Relaxed structures: F-43m CuCl(100) on C2/c BiVO4(010)

2 cells of CuCl(100) on 1 of BiVO4(010), with [001] along [001]; the film is strained by −4.0% and −4.1% in the plane and +6.9% along its normal. The learned potential PET-MAD placed the film on the substrate, for up to three pairs of terminations. DFT then relaxed up to 6 Å on each side of the interface, with the rest of the substrate held and the rest of the film rigid, and the same atoms of each slab alone.

The interface (8 Bi, 18 Cl, 18 Cu, 32 O and 8 V atoms), relaxed in r2SCAN+rVV10:
84
Lattice="5.1104 0 0 0.0016 5.1177 0 0 0 60.48" pbc="T T F"
O 2.017 1.145 6.717
O 0.517 3.979 6.722
V 1.276 0.001 7.659
Bi 3.841 2.563 7.693
O 2.606 4.291 8.546
O 5.075 0.831 8.565
O 2.585 1.801 9.505
O 5.09 3.321 9.498
V 1.279 2.558 10.4
Bi 3.837 5.117 10.402
O 0.594 1.327 11.346
O 1.96 3.794 11.34
O 3.12 1.288 12.448
O 4.547 3.829 12.448
Bi 1.278 0 13.365
V 3.834 2.559 13.37
O 0 1.835 14.286
O 2.557 3.282 14.286
O 2.556 0.724 15.324
O 0.001 4.394 15.324
V 3.833 0 16.241
Bi 1.278 2.559 16.245
O 4.546 1.271 17.162
O 3.121 3.847 17.162
O 1.991 1.271 18.23
O 0.566 3.847 18.23
Bi 3.834 2.559 19.147
V 1.278 0 19.152
O 0.001 0.724 20.068
O 2.556 4.394 20.068
O 2.555 1.835 21.107
O 0.001 3.282 21.107
Bi 3.833 0 22.028
V 1.278 2.559 22.023
O 0.565 1.288 22.944
O 1.992 3.83 22.944
O 3.141 1.31 24.063
O 4.522 3.801 24.059
Bi 1.28 0.003 24.957
V 3.826 2.562 24.995
O 0.022 1.814 25.909
O 2.527 3.317 25.896
O 2.499 0.805 26.86
O 0.036 4.33 26.875
V 3.83 0.027 27.742
Bi 1.246 2.555 27.713
O 4.542 1.254 28.668
O 3.121 3.953 28.705
Cu 3.611 2.622 30.073
Cl 0.31 3.767 30.841
Cl 2.456 0.989 30.994
Cu 1.906 2.802 32.197
Cu 3.796 4.624 32.178
Cl 0.044 1.2 33.433
Cl 2.671 3.799 34.017
Cu 1.056 0.189 35.127
Cu 4.164 2.188 35.148
Cl 2.613 1.193 36.542
Cl 0.059 3.752 36.542
Cu 1.336 2.472 37.966
Cu 3.892 5.031 37.966
Cl 0.058 1.193 39.39
Cl 2.614 3.752 39.39
Cu 3.891 2.472 40.814
Cu 1.337 5.031 40.814
Cl 2.613 1.193 42.238
Cl 0.059 3.752 42.238
Cu 1.336 2.472 43.662
Cu 3.892 5.031 43.662
Cl 0.058 1.193 45.087
Cl 2.614 3.752 45.087
Cu 3.891 2.472 46.511
Cu 1.337 5.031 46.511
Cl 2.613 1.193 47.935
Cl 0.059 3.752 47.935
Cu 1.346 2.482 49.365
Cu 3.891 5.029 49.355
Cl 0.051 1.194 50.759
Cl 2.62 3.763 50.774
Cu 3.886 2.474 52.299
Cu 1.332 5.069 52.295
Cu 1.356 2.45 53.45
Cl 2.836 0.981 53.71
Cl 5.002 3.935 53.699

The strained slab of F-43m CuCl(100) alone (18 Cl and 18 Cu atoms), relaxed in r2SCAN+rVV10:
36
Lattice="5.1104 0 0 0.0016 5.1177 0 0 0 36" pbc="T T F"
Cl 2.434 0.941 6.546
Cl 0.277 3.898 6.558
Cu 3.881 2.449 6.656
Cu 1.72 2.669 7.962
Cu 3.646 4.61 7.956
Cl 0.023 1.194 9.169
Cl 2.573 3.757 9.749
Cu 1.01 0.203 10.908
Cu 4.161 2.168 10.916
Cl 2.58 1.192 12.287
Cl 0.026 3.75 12.287
Cu 1.303 2.471 13.711
Cu 3.859 5.03 13.711
Cl 0.025 1.192 15.135
Cl 2.581 3.75 15.135
Cu 3.858 2.471 16.56
Cu 1.304 5.03 16.56
Cl 2.58 1.192 17.984
Cl 0.026 3.75 17.984
Cu 1.303 2.471 19.408
Cu 3.859 5.03 19.408
Cl 0.025 1.192 20.832
Cl 2.581 3.75 20.832
Cu 3.858 2.471 22.256
Cu 1.304 5.03 22.256
Cl 2.58 1.192 23.68
Cl 0.026 3.75 23.68
Cu 1.313 2.481 25.11
Cu 3.858 5.027 25.1
Cl 0.018 1.193 26.504
Cl 2.588 3.762 26.519
Cu 3.854 2.473 28.045
Cu 1.3 5.067 28.04
Cu 1.324 2.448 29.195
Cl 4.97 3.933 29.445
Cl 2.803 0.98 29.455

The interface (8 Bi, 18 Cl, 18 Cu, 32 O and 8 V atoms), relaxed in r2SCAN+rVV10:
84
Lattice="5.1104 0 0 0.0016 5.1177 0 0 0 60.48" pbc="T T F"
O 2.406 1.825 6.702
O 0.123 3.327 6.732
V 1.275 2.559 7.658
Bi 3.843 5.098 7.689
O 0.452 1.229 8.544
O 2.111 3.873 8.555
O 3.075 1.259 9.5
O 4.592 3.86 9.501
Bi 1.28 0.001 10.404
V 3.83 2.558 10.4
O 5.068 1.871 11.34
O 2.597 3.245 11.345
O 2.556 0.724 12.432
O 0.001 4.394 12.432
V 3.833 0 13.348
Bi 1.278 2.559 13.353
O 4.546 1.271 14.27
O 3.121 3.847 14.27
O 1.991 1.271 15.338
O 0.566 3.847 15.338
V 1.278 0 16.259
Bi 3.834 2.559 16.254
O 0.001 0.724 17.175
O 2.556 4.394 17.175
O 2.555 1.835 18.214
O 0.001 3.282 18.214
Bi 3.833 0 19.135
V 1.278 2.559 19.13
O 0.565 1.288 20.052
O 1.992 3.83 20.052
O 3.12 1.288 21.12
O 4.547 3.829 21.12
Bi 1.278 0 22.037
V 3.834 2.559 22.041
O 0 1.835 22.958
O 2.557 3.282 22.958
O 2.583 0.696 24.06
O 5.078 4.424 24.053
V 3.837 0.005 24.992
Bi 1.28 2.555 24.953
O 4.587 1.302 25.894
O 3.091 3.818 25.907
O 2.079 1.336 26.869
O 0.49 3.805 26.873
V 1.302 0 27.743
Bi 3.827 2.592 27.714
O 0.108 0.706 28.707
O 2.527 4.398 28.668
Cu 3.902 0.2 30.085
Cl 5.037 3.502 30.85
Cl 2.276 1.365 30.997
Cu 0.686 0.103 32.098
Cu 4 2.017 32.303
Cl 2.505 3.764 33.444
Cl 5.105 1.125 34.019
Cu 1.558 2.682 35.132
Cu 3.554 4.689 35.159
Cl 2.547 1.14 36.549
Cl 5.103 3.699 36.549
Cu 3.825 2.42 37.973
Cu 1.27 4.978 37.973
Cl 5.102 1.14 39.397
Cl 2.547 3.699 39.397
Cu 1.269 2.42 40.821
Cu 3.826 4.978 40.821
Cl 2.547 1.14 42.245
Cl 5.103 3.699 42.245
Cu 3.825 2.42 43.67
Cu 1.27 4.978 43.67
Cl 5.102 1.14 45.094
Cl 2.547 3.699 45.094
Cu 1.269 2.42 46.518
Cu 3.826 4.978 46.518
Cl 2.547 1.14 47.942
Cl 5.103 3.699 47.942
Cu 3.824 2.422 49.362
Cu 1.28 4.968 49.372
Cl 5.095 1.139 50.766
Cl 2.554 3.688 50.781
Cu 1.265 2.382 52.302
Cu 3.821 4.976 52.307
Cu 1.291 5.001 53.457
Cl 2.769 1.352 53.717
Cl 4.936 3.516 53.706

The interface (8 Bi, 18 Cl, 18 Cu, 32 O and 8 V atoms), relaxed in r2SCAN+rVV10:
84
Lattice="5.1104 0 0 0.0016 5.1177 0 0 0 64" pbc="T T F"
O 2.406 1.825 7.557
O 0.123 3.327 7.586
V 1.275 2.559 8.513
Bi 3.843 5.098 8.544
O 0.452 1.229 9.399
O 2.111 3.873 9.41
O 3.075 1.259 10.355
O 4.592 3.86 10.356
Bi 1.28 0.001 11.259
V 3.83 2.558 11.255
O 5.068 1.871 12.195
O 2.597 3.245 12.2
O 2.556 0.724 13.287
O 0.001 4.394 13.287
V 3.833 0 14.203
Bi 1.278 2.559 14.208
O 4.546 1.271 15.125
O 3.121 3.847 15.125
O 1.991 1.271 16.192
O 0.566 3.847 16.192
V 1.278 0 17.114
Bi 3.834 2.559 17.109
O 0.001 0.724 18.03
O 2.556 4.394 18.03
O 2.555 1.835 19.069
O 0.001 3.282 19.069
Bi 3.833 0 19.99
V 1.278 2.559 19.985
O 0.565 1.288 20.907
O 1.992 3.83 20.907
O 3.12 1.288 21.974
O 4.547 3.829 21.974
Bi 1.278 0 22.891
V 3.834 2.559 22.896
O 0 1.835 23.812
O 2.557 3.282 23.812
O 2.579 0.701 24.91
O 5.095 4.405 24.878
V 3.848 0.001 25.819
Bi 1.274 2.581 25.772
O 4.571 1.298 26.728
O 3.093 3.839 26.747
O 0.515 3.905 27.664
O 2.031 1.408 27.808
V 1.285 0.004 28.62
Bi 3.78 2.569 28.559
O 2.522 4.342 29.52
O 0.094 0.589 29.681
Cl 2.748 1.894 31.171
Cu 2.762 4.567 31.42
Cu 5.046 1.01 31.502
Cl 0.342 1.703 33.531
Cl 2.906 4.334 33.6
Cu 3.85 2.662 34.775
Cu 1.311 0.18 34.89
Cl 0.109 4.062 36.337
Cl 2.688 1.537 36.35
Cu 3.991 0.28 37.737
Cu 1.437 2.838 37.737
Cl 0.159 1.559 39.161
Cl 2.715 4.118 39.161
Cu 1.436 0.28 40.586
Cu 3.992 2.838 40.586
Cl 2.714 1.559 42.01
Cl 0.16 4.118 42.01
Cu 3.991 0.28 43.434
Cu 1.437 2.838 43.434
Cl 0.159 1.559 44.858
Cl 2.715 4.118 44.858
Cu 1.436 0.28 46.282
Cu 3.992 2.838 46.282
Cl 2.714 1.559 47.706
Cl 0.16 4.118 47.706
Cu 3.991 0.28 49.13
Cu 1.437 2.838 49.13
Cl 0.158 1.561 50.546
Cl 2.714 4.119 50.542
Cu 1.43 0.27 51.97
Cu 4 2.855 51.97
Cl 2.714 1.562 53.385
Cl 0.162 4.121 53.408
Cu 4.386 0.688 54.658
Cu 1.054 2.435 54.661
Cl 0.153 1.571 56.44

The strained slab of F-43m CuCl(100) alone (18 Cl and 18 Cu atoms), relaxed in r2SCAN+rVV10:
36
Lattice="5.1104 0 0 0.0016 5.1177 0 0 0 40.32" pbc="T T F"
Cl 2.717 1.599 7.163
Cu 1.404 1.845 8.828
Cu 3.953 1.243 8.886
Cl 2.744 4.167 9.874
Cl 0.169 1.579 10.578
Cu 3.652 3.201 11.651
Cu 1.807 5.031 11.685
Cl 2.727 1.578 13.027
Cl 0.168 4.133 13.039
Cu 4.006 0.301 14.444
Cu 1.452 2.86 14.444
Cl 0.173 1.58 15.868
Cl 2.73 4.139 15.868
Cu 1.451 0.301 17.293
Cu 4.007 2.86 17.293
Cl 2.729 1.58 18.717
Cl 0.174 4.139 18.717
Cu 4.006 0.301 20.141
Cu 1.452 2.86 20.141
Cl 0.173 1.58 21.565
Cl 2.73 4.139 21.565
Cu 1.451 0.301 22.989
Cu 4.007 2.86 22.989
Cl 2.729 1.58 24.413
Cl 0.174 4.139 24.413
Cu 4.006 0.301 25.837
Cu 1.452 2.86 25.837
Cl 2.728 4.14 27.249
Cl 0.172 1.582 27.253
Cu 1.445 0.292 28.677
Cu 4.015 2.876 28.677
Cl 2.729 1.584 30.092
Cl 0.176 4.143 30.116
Cu 4.401 0.71 31.365
Cu 1.068 2.456 31.369
Cl 0.167 1.592 33.147
